Relaxed surfaces of Te2In5P4Li (R3m)

Miller indices refer to the conventional cell with roughly a = 4.2 Å, c = 64.0 Å. A slab's termination, or an adsorbate's site, needn't be the most stable one. Unless it was free, the lattice is the bulk crystal's, which may come from another functional.

A (0001) slab (5 In, 1 Li, 4 P and 2 Te atoms), relaxed in r2SCAN with the first 6 atoms held:
12
Lattice="4.2789 0 0 -2.1394 3.7056 0 0 0 32.4143" pbc="T T F"
In 2.139 1.235 11.876
P 2.139 1.235 14.404
In 0 0 15.246
P 0 0 17.774
In 0 2.47 18.617
P 0 2.47 21.145
Te 0 0 7.149
In 0 2.47 8.529
P 0 2.47 11.038
In 2.139 1.235 21.995
Te 2.139 1.235 24.732
Li 0 2.47 25.352
